Relaxed structures from a DFT study of gaseous SnH2(CF3); name: dihydrido(trifluoromethyl)tin

They can include metastable forms and fragments. An ion may have rearranged or come apart. Learned potentials proposed many of the starting structures.

The neutral form of SnH2(CF3) (1 C, 3 F, 2 H and 1 Sn atoms, doublet), relaxed in ωB97X-D3(BJ):
7
pbc="F F F"
Sn 0.703 0.939 -0.703
H 2.246 0.775 0.013
H -0.075 2.369 -0.182
F -0.016 -1.939 -0.28
C -0.51 -0.733 0.078
F -0.561 -0.721 1.431
F -1.788 -0.689 -0.357

The cation of SnH2(CF3) (1 C, 3 F, 2 H and 1 Sn atoms, charge +1, singlet), relaxed in ωB97X-D3(BJ):
7
pbc="F F F"
Sn 0.492 1.109 0.001
H 2.163 1.231 0.156
H -0.495 2.466 -0.111
F 0.327 -1.712 -0.767
C -0.411 -0.899 -0.021
F -0.429 -1.339 1.238
F -1.647 -0.855 -0.495

The anion of SnH2(CF3) (1 C, 3 F, 2 H and 1 Sn atoms, charge -1, singlet), relaxed in ωB97X-D3(BJ):
7
pbc="F F F"
Sn 1.112 1.068 -0.343
H 1.736 0.593 1.257
H 1.868 -0.322 -1.161
F -1.673 0.482 0.887
C -0.803 -0.13 0.005
F -0.684 -1.406 0.496
F -1.557 -0.287 -1.142
